Relaxed point defects in Ag2CdSnS4 (I-4)

Each is one defect in a periodic cell, named by the atoms that it adds and removes. Nearby atoms may have rearranged, and its site needn't be the most stable one. Unless it was free, the lattice is the bulk crystal's, which may come from another functional.

S in place of one Ag atom (Ag11Cd6S25Sn6, charge +1), loosely relaxed in r2SCAN:
48
Lattice="2.9402 -8.8206 -5.6963 2.9402 8.8206 -5.6963 8.8206 -2.9402 5.6963" pbc="T T T"
Ag 5.875 -2.897 -8.831
Ag 5.669 3.03 -8.366
Cd 9.02 -0.453 -8.225
S 4.478 -4.313 -7.22
S 7.158 -1.545 -7.07
S 4.433 1.306 -7.08
Sn 5.862 -5.764 -5.892
Ag 8.8 -2.988 -5.694
Sn 5.866 -0.032 -5.672
Sn 5.977 5.753 -5.676
Ag 8.893 2.901 -5.609
Sn 11.667 0.107 -5.473
S 4.157 -7.1 -4.608
S 13.114 -4.451 -4.433
S 7.232 -4.538 -4.331
S 10.322 -1.464 -4.269
S 4.457 -1.437 -4.302
S 7.323 1.325 -4.31
S 4.524 4.386 -4.327
Ag 8.794 -5.898 -2.877
Cd 5.859 -2.973 -2.857
Cd 5.951 2.897 -2.858
Cd 11.747 -3.086 -2.842
Ag 2.918 -0.08 -2.801
Ag 8.797 -0.069 -2.765
Cd 11.78 3.019 -2.639
S 7.398 -7.469 -1.378
S 4.436 -4.479 -1.372
S 10.152 -4.41 -1.369
S 7.369 -1.593 -1.352
S 4.312 1.545 -1.435
S 10.193 1.505 -1.358
S 7.428 4.376 -1.421
S 10.321 -9.884 -1.335
S 1.667 -1.586 -1.236
S 11.89 -10.974 -0.36
Ag 5.818 -0.004 -0.071
Ag 11.76 -5.877 -0.009
Sn 8.785 -2.985 0.024
Ag 11.763 -0.034 -0.017
Sn 8.774 2.936 -0.01
S 7.324 1.509 1.314
S 4.439 -1.602 1.396
S 10.267 -1.619 1.367
S 10.204 -7.302 1.466
S 7.426 -4.359 1.485
Cd 9.003 0.149 2.595
Ag 6.037 -2.846 2.99

S in place of one Cd atom (Ag12Cd5S25Sn6, charge +2), loosely relaxed in r2SCAN:
48
Lattice="2.9402 -8.8206 -5.6963 2.9402 8.8206 -5.6963 8.8206 -2.9402 5.6963" pbc="T T T"
Ag 5.953 -2.83 -8.54
S 4.535 -4.48 -7.183
S 4.486 1.442 -7.063
S 7.336 -1.328 -7.005
Sn 5.89 -5.821 -5.742
Ag 8.903 -2.923 -5.741
Sn 5.737 -0.089 -5.717
Sn 11.737 0.032 -5.679
Ag 2.976 3.032 -5.665
Ag 8.683 2.943 -5.521
S 4.529 -7.282 -4.405
S 7.377 -4.524 -4.383
S 4.42 4.603 -4.364
S 13.199 -4.416 -4.282
S 4.453 -1.564 -4.338
S 10.309 -1.372 -4.297
S 7.036 1.364 -3.954
Ag 2.89 -0.064 -3.036
Ag 2.985 -5.928 -2.878
Cd 5.922 -8.764 -2.849
Ag 8.764 -5.926 -2.764
Cd 5.916 -3.071 -2.837
Cd 11.736 -2.911 -2.842
S 5.742 2.512 -2.809
Ag 8.925 0.005 -2.695
S 4.546 1.318 -1.611
S 10.185 -10.179 -1.397
S 10.252 -4.382 -1.397
S 7.434 -1.595 -1.43
S 1.559 -1.428 -1.412
S 10.247 1.626 -1.379
S 7.451 4.425 -1.389
S 7.305 -7.351 -1.252
S 4.326 -4.387 -1.348
Ag 11.725 -5.999 -0.062
Ag 11.727 -11.718 -0.013
Sn 8.853 -2.974 -0.017
Sn 2.923 -2.889 -0.04
Sn 8.838 3.026 0.007
Ag 6.007 -0.089 0.062
S 4.35 -1.481 1.349
S 10.229 -1.482 1.319
S 7.39 1.602 1.347
S 10.241 -7.442 1.418
S 7.416 -4.315 1.389
Cd 8.865 -5.821 2.838
Ag 5.869 -2.927 2.844
Cd 8.774 0.013 2.792

S in place of one Cd atom (Ag12Cd5S25Sn6, charge +1, atomic moments summing to 0.7 μB), loosely relaxed in r2SCAN:
48
Lattice="2.9402 -8.8206 -5.6963 2.9402 8.8206 -5.6963 8.8206 -2.9402 5.6963" pbc="T T T"
Cd 8.797 -0.013 -8.559
Ag 5.879 2.885 -8.567
Ag 5.982 -2.793 -8.531
S 4.604 -4.523 -7.199
S 4.452 1.451 -7.035
S 7.326 -1.336 -6.94
Sn 5.913 -5.899 -5.734
Ag 8.937 -2.97 -5.706
Ag 14.658 -2.943 -5.677
Sn 5.706 -0.079 -5.679
Sn 11.746 0.022 -5.687
Ag 3.043 3.125 -5.618
S 4.497 -7.29 -4.371
S 7.351 -4.531 -4.379
S 4.376 -1.604 -4.382
S 10.279 -1.318 -4.29
S 4.52 4.654 -4.319
S 13.165 -4.413 -4.247
S 6.829 1.246 -3.79
Ag 2.85 -0.11 -3.047
Cd 5.905 -3.018 -2.893
Cd 11.719 -2.865 -2.858
S 5.404 2.333 -2.855
Ag 8.814 -5.899 -2.803
Ag 8.77 5.902 -2.792
Ag 8.916 0.062 -2.666
S 10.215 -10.186 -1.379
S 7.367 -7.421 -1.373
S 10.266 -4.365 -1.396
S 4.309 -4.349 -1.417
S 7.453 -1.605 -1.432
S 1.531 -1.453 -1.407
S 4.366 1.166 -1.385
S 7.393 4.362 -1.432
S 10.256 1.639 -1.334
Ag 6.239 -5.475 -0.333
Ag 11.743 -6.074 -0.139
Sn 2.946 -2.867 -0.035
Sn 8.905 -2.931 -0.008
Sn 8.808 3.073 -0.008
Ag 6.074 -0.1 0.099
S 10.284 -1.442 1.307
S 10.227 -7.426 1.397
S 7.474 -4.233 1.443
S 4.377 -1.486 1.365
S 7.441 1.595 1.367
Cd 8.809 0.005 2.81
Cd 8.852 -5.85 2.85

S in place of one Sn atom (Ag12Cd6S25Sn5, charge +2), loosely relaxed in r2SCAN:
48
Lattice="2.9402 -8.8206 -5.6963 2.9402 8.8206 -5.6963 8.8206 -2.9402 5.6963" pbc="T T T"
Ag 5.877 -2.806 -8.452
Ag 5.904 2.918 -8.456
S 4.474 -4.458 -7.102
S 7.194 -1.183 -6.941
S 4.739 1.253 -6.942
S 5.964 0.04 -5.863
Sn 5.895 -5.852 -5.718
Sn 11.804 -0.069 -5.705
Sn 5.876 5.875 -5.677
Ag 3.038 -3.053 -5.512
Ag 9.11 -3.214 -5.425
S 7.178 1.299 -4.637
S 13.186 -4.49 -4.383
S 4.461 -7.255 -4.346
S 7.254 -4.446 -4.282
S 4.3 -1.397 -4.259
S 4.427 4.533 -4.26
S 10.391 -1.405 -4.235
Ag 8.629 0.048 -3
Cd 5.916 -8.715 -2.888
Cd 5.793 -2.873 -2.883
Cd 5.796 2.862 -2.916
Ag 8.844 -5.83 -2.845
Cd 11.792 -3.038 -2.829
Ag 2.93 -0.05 -2.811
S 10.134 1.521 -1.534
S 7.394 4.292 -1.506
S 10.252 -10.264 -1.413
S 7.484 -7.432 -1.372
S 1.53 -1.555 -1.399
S 7.414 -1.521 -1.425
S 4.35 1.498 -1.354
S 4.356 -4.361 -1.328
S 10.292 -4.398 -1.324
Sn 8.846 -2.93 -0.053
Sn 8.793 2.928 -0.065
Ag 5.931 -5.913 -0.034
Ag 5.913 -0.064 0.034
Ag 0.032 -0.015 -0.027
Ag 11.452 0.322 0.233
S 7.42 -4.325 1.332
S 10.257 -7.5 1.433
S 4.319 -1.525 1.406
S 10.249 -1.545 1.375
S 7.391 1.556 1.357
Cd 8.822 -5.875 2.782
Ag 5.887 -2.935 2.819
Cd 8.812 0.01 2.814

S in place of one Sn atom (Ag12Cd6S25Sn5, charge +1, atomic moments summing to 0.7 μB), loosely relaxed in r2SCAN:
48
Lattice="2.9402 -8.8206 -5.6963 2.9402 8.8206 -5.6963 8.8206 -2.9402 5.6963" pbc="T T T"
Ag 5.907 -2.779 -8.433
S 4.492 -4.451 -7.121
S 7.226 -1.143 -6.974
S 4.762 1.296 -6.983
S 5.943 0.04 -5.871
Sn 5.906 -5.846 -5.737
Sn 11.78 -0.071 -5.711
Sn 5.856 5.882 -5.679
Ag 3.006 -3.091 -5.538
Ag 9.094 -3.225 -5.448
S 7.19 1.316 -4.637
S 4.471 -7.249 -4.373
S 13.172 -4.494 -4.365
S 7.251 -4.452 -4.284
S 10.391 -1.436 -4.253
S 4.429 4.534 -4.242
S 4.218 -1.52 -4.135
Ag 8.648 0.038 -3.023
Cd 5.827 2.832 -2.96
Cd 5.919 -8.7 -2.9
Ag 2.991 -5.875 -2.812
Ag 8.87 -5.805 -2.848
Cd 11.825 -3.008 -2.793
Cd 5.789 -2.92 -2.826
Ag 2.889 -0.019 -2.767
S 10.129 1.51 -1.528
S 7.396 4.273 -1.512
S 10.245 -10.257 -1.418
S 7.498 -7.424 -1.392
S 1.486 -1.567 -1.374
S 7.424 -1.536 -1.426
S 4.363 1.512 -1.373
S 4.336 -4.375 -1.293
S 10.3 -4.376 -1.321
Sn 8.8 2.924 -0.062
Ag 5.969 -5.901 -0.029
Sn 8.846 -2.923 -0.046
Ag 5.911 -0.056 0.026
Ag 0.007 0.004 -0.006
Ag 11.486 0.312 0.22
S 7.429 -4.319 1.346
S 10.214 -7.512 1.424
S 4.311 -1.526 1.4
S 10.245 -1.532 1.375
S 7.401 1.554 1.356
Cd 8.817 -5.885 2.787
Ag 5.88 -2.932 2.819
Cd 8.816 0.017 2.821

Ag in place of one S atom (Ag13Cd6S23Sn6, charge +1), loosely relaxed in r2SCAN:
48
Lattice="2.9402 -8.8206 -5.6963 2.9402 8.8206 -5.6963 8.8206 -2.9402 5.6963" pbc="T T T"
Ag 5.92 -3.034 -8.502
Cd 8.979 -0.076 -8.435
Ag 5.52 3.27 -8.205
S 4.515 1.298 -7.195
S 7.274 -1.376 -7.142
S 4.546 -4.533 -7.038
Ag 3.062 -2.914 -5.779
Ag 8.815 -2.933 -5.771
Ag 3.021 2.904 -5.802
Sn 5.917 0.009 -5.675
Sn 5.781 -6.036 -5.532
S 7.276 -4.459 -4.394
S 10.35 -1.391 -4.353
S 13.163 -4.568 -4.259
S 4.494 -1.379 -4.319
S 7.29 1.447 -4.316
S 4.483 4.453 -4.348
Ag 3.95 -7.431 -4.101
Ag 8.792 -5.823 -2.94
Cd 11.673 -3.006 -2.909
Cd 5.933 -2.937 -2.891
Ag 8.819 0.02 -2.857
Ag 2.99 0.065 -2.857
Cd 5.851 2.946 -2.795
S 10.298 -10.142 -1.383
S 7.469 -7.365 -1.374
S 10.221 -4.386 -1.382
S 4.384 -4.301 -1.363
S 1.584 -1.484 -1.374
S 7.439 -1.529 -1.405
S 10.266 1.536 -1.417
S 7.461 4.349 -1.396
S 4.332 1.546 -1.334
Ag 11.414 5.587 -0.294
Ag 5.919 0.031 -0.051
Sn 8.845 -8.797 0.02
Ag 5.914 -5.861 0.04
Sn 2.954 -2.917 0.035
Sn 8.855 -2.92 -0.028
Sn 8.819 2.888 -0.021
S 10.279 -7.341 1.332
S 10.292 -1.522 1.325
S 7.438 -4.3 1.377
S 4.399 -1.515 1.381
S 7.424 1.519 1.385
Cd 8.842 -5.828 2.838
Cd 8.94 0.047 2.797
Ag 5.95 -2.904 2.894

Ag in place of one S atom (Ag13Cd6S23Sn6, charge -1), loosely relaxed in r2SCAN:
48
Lattice="2.9402 -8.8206 -5.6963 2.9402 8.8206 -5.6963 8.8206 -2.9402 5.6963" pbc="T T T"
Ag 6.06 -3.201 -8.7
Cd 9.086 -0.362 -8.139
Ag 5.488 3.119 -8.148
S 4.556 -4.523 -7.171
S 7.141 -1.461 -7.103
S 4.335 1.273 -6.98
Sn 5.899 -6.113 -5.791
Ag 3.04 -3.005 -5.814
Ag 9.011 -2.772 -5.838
Ag 14.097 -3.238 -5.693
Sn 5.831 -0.059 -5.608
Ag 3.06 3.145 -5.646
Ag 8.898 2.905 -5.265
S 7.444 -4.427 -4.703
S 4.728 4.684 -4.596
S 4.449 -1.515 -4.26
S 10.41 -1.343 -4.264
S 7.258 1.314 -4.23
S 12.979 -4.674 -4.101
Ag 5.257 -6.584 -3.32
Ag 8.499 -5.905 -2.999
Cd 5.959 -3.234 -3.019
Cd 5.894 3.155 -3.021
Ag 2.828 -0.007 -2.949
Cd 11.577 -3.036 -2.752
Ag 8.828 -0.037 -2.717
S 4.424 1.581 -1.695
S 4.748 -4.969 -1.605
S 7.322 -1.657 -1.479
S 7.526 4.394 -1.471
S 10.056 -4.501 -1.364
S 10.219 1.604 -1.378
S 10.41 -10.037 -1.166
S 7.411 -7.374 -1.224
S 1.376 -1.119 -1.212
Sn 3.265 -2.668 -0.444
Ag 5.768 0.036 -0.206
Sn 8.745 -2.958 -0.032
Sn 8.706 2.887 0.006
Sn 8.925 -8.675 0.171
S 10.21 -1.483 1.206
S 7.293 1.46 1.327
S 4.452 -1.393 1.437
S 7.361 -4.188 1.525
S 10.258 -7.209 1.571
Cd 8.875 0.046 2.744
Cd 8.845 -5.602 3.052
Ag 5.97 -2.599 3.057

Ag in place of one S atom (Ag13Cd6S23Sn6, charge -3), loosely relaxed in r2SCAN:
48
Lattice="2.9402 -8.8206 -5.6963 2.9402 8.8206 -5.6963 8.8206 -2.9402 5.6963" pbc="T T T"
Ag 5.85 -2.763 -8.662
Cd 8.296 -0.233 -8.629
Ag 5.47 2.845 -8.351
S 4.406 -4.407 -7.482
S 7.292 -1.62 -6.76
S 4.355 1.326 -6.772
Sn 5.526 -6.06 -5.993
Ag 8.878 2.812 -5.701
Sn 5.907 -0.067 -5.56
Ag 9.068 -3.057 -5.481
Ag 3.716 -7.835 -4.971
S 7.114 -4.629 -4.576
S 13.945 -3.744 -4.274
S 4.398 -1.519 -4.336
S 4.494 4.478 -4.334
S 10.517 -1.419 -4.177
S 7.332 1.342 -4.212
Ag 8.649 -6.146 -3.067
Ag 5.313 -6.346 -3.048
Cd 5.91 -3.064 -2.998
Cd 11.989 -3.062 -2.877
Ag 2.859 -0.071 -2.943
Cd 5.982 3.038 -2.815
Ag 8.988 -0.001 -2.711
S 10.161 -4.477 -1.615
S 4.303 1.568 -1.619
S 7.183 -7.624 -1.536
S 7.364 -1.629 -1.49
S 4.34 -4.397 -1.409
S 7.514 4.387 -1.397
S 10.179 1.715 -1.334
S 10.603 -10.307 -1.236
S 1.488 -1.359 -1.249
Ag 11.771 -5.997 -0.182
Sn 8.815 -3.055 -0.172
Sn 8.916 -8.815 -0.07
Sn 2.905 -2.916 -0.058
Ag 5.552 -0.131 -0.138
Ag 11.596 0.18 0.046
Sn 8.897 3.154 0.374
S 7.207 1.324 1.108
S 10.151 -1.618 1.231
S 7.4 -4.357 1.313
S 10.31 -7.32 1.473
S 4.243 -1.596 1.478
Cd 8.608 -0.029 2.637
Cd 8.842 -5.778 2.937
Ag 6.058 -2.803 3.021

Ag in place of one S atom (Ag13Cd6S23Sn6, charge -2, atomic moments summing to 0.7 μB), relaxed in r2SCAN:
48
Lattice="2.9402 -8.8206 -5.6963 2.9402 8.8206 -5.6963 8.8206 -2.9402 5.6963" pbc="T T T"
Ag 5.842 -2.714 -8.725
Cd 8.42 -0.198 -8.585
Ag 5.611 2.867 -8.397
S 4.422 -4.334 -7.447
S 7.266 -1.612 -6.825
S 4.365 1.375 -6.848
Sn 5.456 -6.097 -6.012
Sn 11.823 -0.087 -5.701
Sn 5.841 5.863 -5.713
Ag 8.946 -3.146 -5.579
Sn 5.881 -0.052 -5.621
Ag 3.638 -7.853 -4.787
S 7.036 -4.646 -4.49
S 13.751 -3.804 -4.398
S 4.388 -1.456 -4.322
S 10.404 -1.448 -4.252
S 7.313 1.38 -4.306
S 4.458 4.469 -4.306
Ag 5.441 -6.321 -3.118
Ag 8.73 -5.997 -3.019
Cd 5.893 -2.976 -2.958
Cd 11.929 -3.003 -2.878
Ag 2.912 0.009 -2.828
Ag 8.843 -0.016 -2.796
Cd 5.947 2.989 -2.832
S 7.391 -7.649 -1.464
S 10.18 -4.399 -1.542
S 4.37 1.558 -1.485
S 4.347 -4.393 -1.404
S 7.363 -1.591 -1.419
S 10.214 1.592 -1.426
S 7.505 4.334 -1.4
S 10.448 -10.267 -1.263
S 1.515 -1.485 -1.315
Ag 11.78 -5.935 -0.167
Ag 5.957 -6.01 -0.133
Sn 8.82 -3.002 -0.085
Ag 5.659 -0.125 -0.023
Ag 11.586 0.106 0.076
Sn 9.008 3.106 0.239
S 7.259 1.444 1.163
S 7.417 -4.398 1.322
S 10.302 -7.422 1.37
S 10.137 -1.587 1.364
S 4.261 -1.613 1.476
Cd 8.62 0.068 2.715
Cd 8.868 -5.869 2.876
Ag 6.033 -2.921 2.957

Ag in place of one S atom (Ag13Cd6S23Sn6, charge -4, atomic moments summing to 0.7 μB), loosely relaxed in r2SCAN:
48
Lattice="2.9402 -8.8206 -5.6963 2.9402 8.8206 -5.6963 8.8206 -2.9402 5.6963" pbc="T T T"
Cd 8.432 -0.413 -8.753
Ag 5.806 -2.705 -8.633
Ag 5.545 2.975 -8.32
S 4.388 -4.395 -7.407
S 7.278 -1.574 -6.777
S 4.359 1.394 -6.808
Sn 5.575 -6.066 -5.948
Ag 9.151 -3.008 -5.626
Sn 5.892 -0.018 -5.58
Ag 9.012 2.722 -5.608
Ag 3.722 -7.963 -4.992
S 7.267 -4.6 -4.705
S 13.759 -3.76 -4.285
S 4.434 -1.496 -4.307
S 10.457 -1.362 -4.192
S 7.278 1.406 -4.212
S 4.424 4.551 -4.218
Ag 5.302 -6.564 -3.163
Ag 8.586 -6.126 -3.079
Cd 6.008 -3.126 -3.082
Ag 2.844 -0.105 -2.901
Cd 11.895 -3.004 -2.832
Cd 5.891 3.099 -2.786
Ag 8.911 0.058 -2.723
S 4.719 -4.723 -1.613
S 10.133 -4.457 -1.574
S 4.327 1.514 -1.573
S 7.259 -7.704 -1.525
S 7.361 -1.61 -1.51
S 7.598 4.322 -1.416
S 10.221 1.693 -1.34
S 10.533 -10.246 -1.162
S 1.272 -1.037 -1.197
Sn 2.785 -3.015 -0.356
Ag 11.746 -5.977 -0.123
Sn 8.795 -3.003 -0.147
Ag 5.519 -0.219 -0.07
Sn 8.906 -8.772 -0.003
Ag 11.644 0.221 0.14
Sn 8.926 3.088 0.401
S 10.155 -1.586 1.247
S 7.169 1.271 1.152
S 7.395 -4.312 1.333
S 4.238 -1.815 1.373
S 10.236 -7.248 1.525
Cd 8.623 -0.012 2.694
Cd 8.833 -5.613 3.046
Ag 6.05 -2.765 3.02

Ag in place of one Sn atom (Ag13Cd6S24Sn5, charge -3), relaxed in r2SCAN:
48
Lattice="2.9402 -8.8206 -5.6963 2.9402 8.8206 -5.6963 8.8206 -2.9402 5.6963" pbc="T T T"
Ag 5.846 0.021 -11.296
Ag 5.814 2.962 -8.556
Ag 5.926 -2.94 -8.539
Cd 8.77 -0.116 -8.545
S 7.303 -1.449 -7.167
S 4.456 -4.477 -7.094
S 4.476 1.46 -7.147
Ag 8.698 -2.91 -5.777
Ag 3.023 2.852 -5.753
Sn 5.885 -5.866 -5.711
Ag 5.9 0.001 -5.651
Sn 11.686 -0.002 -5.71
Sn 5.896 5.816 -5.699
Ag 2.993 -2.894 -5.618
Ag 8.828 2.892 -5.573
S 10.304 -1.439 -4.368
S 4.497 -7.253 -4.311
S 7.266 -4.479 -4.296
S 13.131 -4.489 -4.262
S 4.498 4.435 -4.311
S 4.39 -1.422 -4.244
S 7.398 1.412 -4.235
Cd 5.765 -2.892 -2.895
Cd 6.005 2.884 -2.91
Ag 8.791 5.868 -2.856
Ag 8.821 -5.86 -2.839
Cd 11.805 -2.81 -2.805
Ag 2.918 -0.068 -2.808
Ag 8.85 0.014 -2.825
Cd 11.769 2.901 -2.829
S 10.205 -10.224 -1.376
S 7.399 -7.428 -1.446
S 4.371 -4.401 -1.362
S 10.242 -4.333 -1.402
S 7.449 -1.588 -1.402
S 4.328 1.573 -1.421
S 1.482 -1.569 -1.297
S 10.263 1.53 -1.307
S 7.405 4.372 -1.336
Ag 5.91 0.021 -0.1
Sn 8.858 -2.945 0.001
Sn 8.834 2.97 -0.006
S 10.183 -7.389 1.298
S 4.393 -1.537 1.291
S 7.453 -4.342 1.397
S 10.224 -1.523 1.409
S 7.408 1.541 1.357
Cd 8.804 0.004 2.847

Ag in place of one Sn atom (Ag13Cd6S24Sn5, charge -2, atomic moments summing to 0.8 μB), relaxed in r2SCAN:
48
Lattice="2.9402 -8.8206 -5.6963 2.9402 8.8206 -5.6963 8.8206 -2.9402 5.6963" pbc="T T T"
Ag 5.853 0.023 -11.305
Ag 5.936 -2.954 -8.558
Cd 8.786 -0.08 -8.561
Ag 5.812 2.95 -8.552
S 7.275 -1.412 -7.186
S 4.46 -4.468 -7.09
S 4.51 1.408 -7.132
Ag 8.695 -2.878 -5.785
Ag 3.027 2.846 -5.76
Sn 5.889 -5.859 -5.712
Ag 5.909 -0.004 -5.657
Sn 11.703 -0.009 -5.714
Sn 5.891 5.829 -5.699
Ag 2.98 -2.906 -5.613
Ag 8.819 2.906 -5.591
S 4.496 -7.246 -4.314
S 7.268 -4.456 -4.304
S 13.143 -4.496 -4.274
S 4.386 -1.413 -4.257
S 10.313 -1.436 -4.347
S 4.501 4.421 -4.312
S 7.385 1.427 -4.246
Cd 5.768 -2.887 -2.89
Cd 5.993 2.883 -2.877
Ag 8.799 5.863 -2.861
Ag 8.807 -5.853 -2.845
Cd 11.795 -2.859 -2.81
Ag 2.925 -0.065 -2.806
Ag 8.836 0.02 -2.838
Cd 11.768 2.916 -2.832
S 10.211 -10.231 -1.38
S 7.404 -7.424 -1.428
S 4.365 -4.395 -1.366
S 10.237 -4.347 -1.393
S 7.443 -1.578 -1.404
S 4.327 1.563 -1.409
S 1.486 -1.562 -1.304
S 10.26 1.516 -1.32
S 7.402 4.382 -1.33
Ag 5.905 0.012 -0.087
Sn 8.855 -2.939 -0.001
Sn 8.823 2.955 0.003
S 10.193 -7.414 1.333
S 4.382 -1.54 1.312
S 7.451 -4.342 1.389
S 10.235 -1.527 1.405
S 7.401 1.536 1.367
Cd 8.813 0.004 2.849

Cd in place of one S atom (Ag12Cd7S23Sn6, charge +2), relaxed in r2SCAN:
48
Lattice="2.9402 -8.8206 -5.6963 2.9402 8.8206 -5.6963 8.8206 -2.9402 5.6963" pbc="T T T"
Ag 5.896 -3.044 -8.595
Cd 9.137 -0.313 -8.195
Ag 5.511 3.241 -8.147
S 4.508 1.261 -7.197
S 4.498 -4.474 -7.083
S 7.214 -1.439 -7.132
Ag 3.03 -2.881 -5.755
Ag 8.844 -2.921 -5.793
Ag 3.028 2.889 -5.844
Sn 5.87 -5.886 -5.678
Sn 5.91 -0.005 -5.649
Sn 5.889 5.906 -5.649
S 7.29 -4.429 -4.377
S 10.357 -1.381 -4.356
S 4.484 4.426 -4.362
S 13.131 -4.566 -4.263
S 4.478 -1.38 -4.301
S 7.318 1.429 -4.333
Cd 3.898 -7.403 -4.157
Ag 8.793 -5.827 -2.946
Cd 11.631 -3.02 -2.904
Cd 5.912 -2.917 -2.865
Ag 2.956 0.047 -2.861
Ag 8.831 0.015 -2.851
Cd 5.894 2.938 -2.838
S 10.315 -10.112 -1.365
S 10.193 -4.395 -1.377
S 4.379 -4.302 -1.354
S 7.438 -1.52 -1.408
S 4.331 1.544 -1.373
S 10.27 1.536 -1.422
S 7.458 4.352 -1.408
S 7.483 -7.361 -1.347
S 1.575 -1.465 -1.341
Ag 11.364 5.583 -0.294
Ag 5.92 0.034 -0.079
Ag 5.924 -5.841 0.049
Sn 8.845 -2.913 -0.025
Sn 8.806 2.874 -0.039
Sn 8.873 -8.767 0.063
S 10.305 -1.517 1.309
S 10.313 -7.333 1.38
S 7.436 -4.288 1.39
S 4.416 -1.512 1.372
S 7.4 1.522 1.371
Cd 8.924 0.035 2.746
Cd 8.841 -5.806 2.853
Ag 5.975 -2.884 2.922

Cd in place of one S atom (Ag12Cd7S23Sn6, charge -2), loosely relaxed in r2SCAN:
48
Lattice="2.9402 -8.8206 -5.6963 2.9402 8.8206 -5.6963 8.8206 -2.9402 5.6963" pbc="T T T"
Ag 6.275 -0.013 -10.779
Ag 6.099 -2.768 -8.831
Cd 8.333 -0.433 -8.753
Ag 5.102 3.26 -7.943
S 4.598 -4.256 -7.352
S 4.3 1.189 -6.876
S 7.25 -1.647 -6.797
Sn 5.846 -5.765 -5.779
Ag 3.109 -2.973 -5.749
Ag 9.252 -2.888 -5.647
Sn 5.884 -0.11 -5.558
Ag 3.018 3.133 -5.634
S 4.689 4.679 -4.557
S 7.571 -4.417 -4.53
S 13.064 -4.428 -4.353
S 7.295 1.419 -4.331
S 10.463 -1.281 -4.15
S 4.462 -1.464 -4.135
Cd 4.357 -6.828 -3.651
Cd 5.996 -3.199 -2.974
Cd 5.868 3.114 -2.999
Ag 8.574 -5.997 -2.839
Cd 11.633 -3.086 -2.785
Ag 2.879 0.088 -2.805
Ag 8.692 0 -2.744
S 4.676 -5.101 -1.923
S 7.403 -7.738 -1.458
S 4.397 1.687 -1.534
S 7.569 4.359 -1.518
S 7.279 -1.599 -1.388
S 10.224 1.561 -1.411
S 10.093 -4.462 -1.323
S 1.378 -1.282 -1.309
S 10.57 -10.213 -1.061
Sn 3.343 -2.754 -0.414
Sn 8.926 -8.798 0.048
Ag 6.115 -6.049 -0.038
Sn 8.757 -2.922 -0.007
Ag 5.66 0.078 0.008
Sn 8.778 2.912 -0.009
S 10.188 -1.479 1.302
S 10.23 -7.248 1.439
S 7.288 -4.278 1.365
S 7.372 1.503 1.36
S 4.422 -1.485 1.561
Cd 8.772 -5.649 2.926
Cd 8.858 0.061 2.883
Ag 6.108 -2.635 3.045

Cd in place of one S atom (Ag12Cd7S23Sn6, charge -1, atomic moments summing to 0.7 μB), loosely relaxed in r2SCAN:
48
Lattice="2.9402 -8.8206 -5.6963 2.9402 8.8206 -5.6963 8.8206 -2.9402 5.6963" pbc="T T T"
Ag 6.331 0.014 -10.853
Ag 6.023 -2.721 -8.757
Cd 8.367 -0.377 -8.792
Ag 4.998 3.191 -8.086
S 4.587 -4.256 -7.317
S 4.314 1.183 -6.916
S 7.296 -1.608 -6.835
Ag 3.113 -2.922 -5.76
Sn 5.845 -5.679 -5.703
Ag 9.241 -2.897 -5.667
Ag 2.973 3.025 -5.676
Sn 5.922 -0.081 -5.592
S 7.58 -4.365 -4.46
S 13.119 -4.389 -4.401
S 7.319 1.456 -4.358
S 4.553 4.539 -4.386
S 4.488 -1.422 -4.174
S 10.449 -1.268 -4.196
Cd 4.338 -6.752 -3.597
Cd 6.034 -3.079 -2.958
Cd 11.641 -3.069 -2.853
Cd 5.876 2.987 -2.876
Ag 8.616 -5.96 -2.812
Ag 8.716 0.034 -2.777
Ag 2.931 0.075 -2.782
S 4.478 -4.783 -1.807
S 7.38 -7.72 -1.536
S 7.558 4.339 -1.501
S 7.335 -1.545 -1.359
S 10.257 1.553 -1.405
S 4.349 1.657 -1.391
S 10.14 -4.436 -1.346
S 1.518 -1.424 -1.293
S 10.537 -10.234 -1.122
Ag 6.059 -6.01 -0.182
Sn 3.161 -2.997 -0.178
Sn 8.894 -8.807 -0.024
Sn 8.793 -2.928 -0.007
Ag 5.742 0.059 0.044
Sn 8.812 2.914 -0.006
S 7.325 -4.325 1.331
S 10.221 -7.255 1.35
S 10.208 -1.523 1.365
S 7.401 1.529 1.385
S 4.406 -1.568 1.482
Cd 8.793 -5.691 2.896
Cd 8.871 0.064 2.886
Ag 6.111 -2.73 2.995

Cd in place of one Ag atom (Ag11Cd7S24Sn6, charge +1), relaxed in r2SCAN:
48
Lattice="2.9402 -8.8206 -5.6963 2.9402 8.8206 -5.6963 8.8206 -2.9402 5.6963" pbc="T T T"
Ag 5.869 -2.948 -8.542
Cd 8.863 -0.038 -8.519
S 4.456 -4.469 -7.073
S 7.288 -1.42 -7.085
S 4.474 1.397 -7.095
Sn 5.896 -5.843 -5.718
Ag 8.83 -2.955 -5.686
Ag 2.946 -2.922 -5.685
Sn 5.917 -0.011 -5.689
Sn 11.753 -0.046 -5.72
Ag 8.842 2.919 -5.68
Sn 5.843 5.887 -5.681
Ag 2.941 8.808 -5.693
S 4.489 -7.291 -4.307
S 7.288 -4.477 -4.301
S 13.174 -4.485 -4.322
S 4.469 -1.378 -4.323
S 10.341 -1.398 -4.309
S 7.29 1.417 -4.317
S 4.463 4.459 -4.313
Cd 2.943 -5.883 -2.852
Cd 11.733 -2.977 -2.886
Cd 5.9 -2.905 -2.879
Ag 8.832 -5.879 -2.846
Ag 2.934 0.02 -2.846
Ag 8.807 0.009 -2.835
Cd 5.878 2.935 -2.83
Cd 11.724 2.971 -2.829
Ag 8.821 5.876 -2.847
S 10.244 -10.24 -1.391
S 7.439 -7.42 -1.38
S 10.229 -4.352 -1.379
S 4.346 -4.344 -1.391
S 1.542 -1.53 -1.395
S 7.408 -1.532 -1.382
S 4.331 1.531 -1.368
S 10.227 1.528 -1.387
S 7.419 4.347 -1.385
Sn 8.82 -2.938 -0.011
Ag 5.889 0.007 0.01
Ag 11.749 0.004 0.013
Sn 8.818 2.932 -0.007
S 10.22 -7.419 1.386
S 7.408 -4.344 1.363
S 4.352 -1.55 1.361
S 10.23 -1.541 1.372
S 7.41 1.538 1.377
Cd 8.825 0.003 2.824
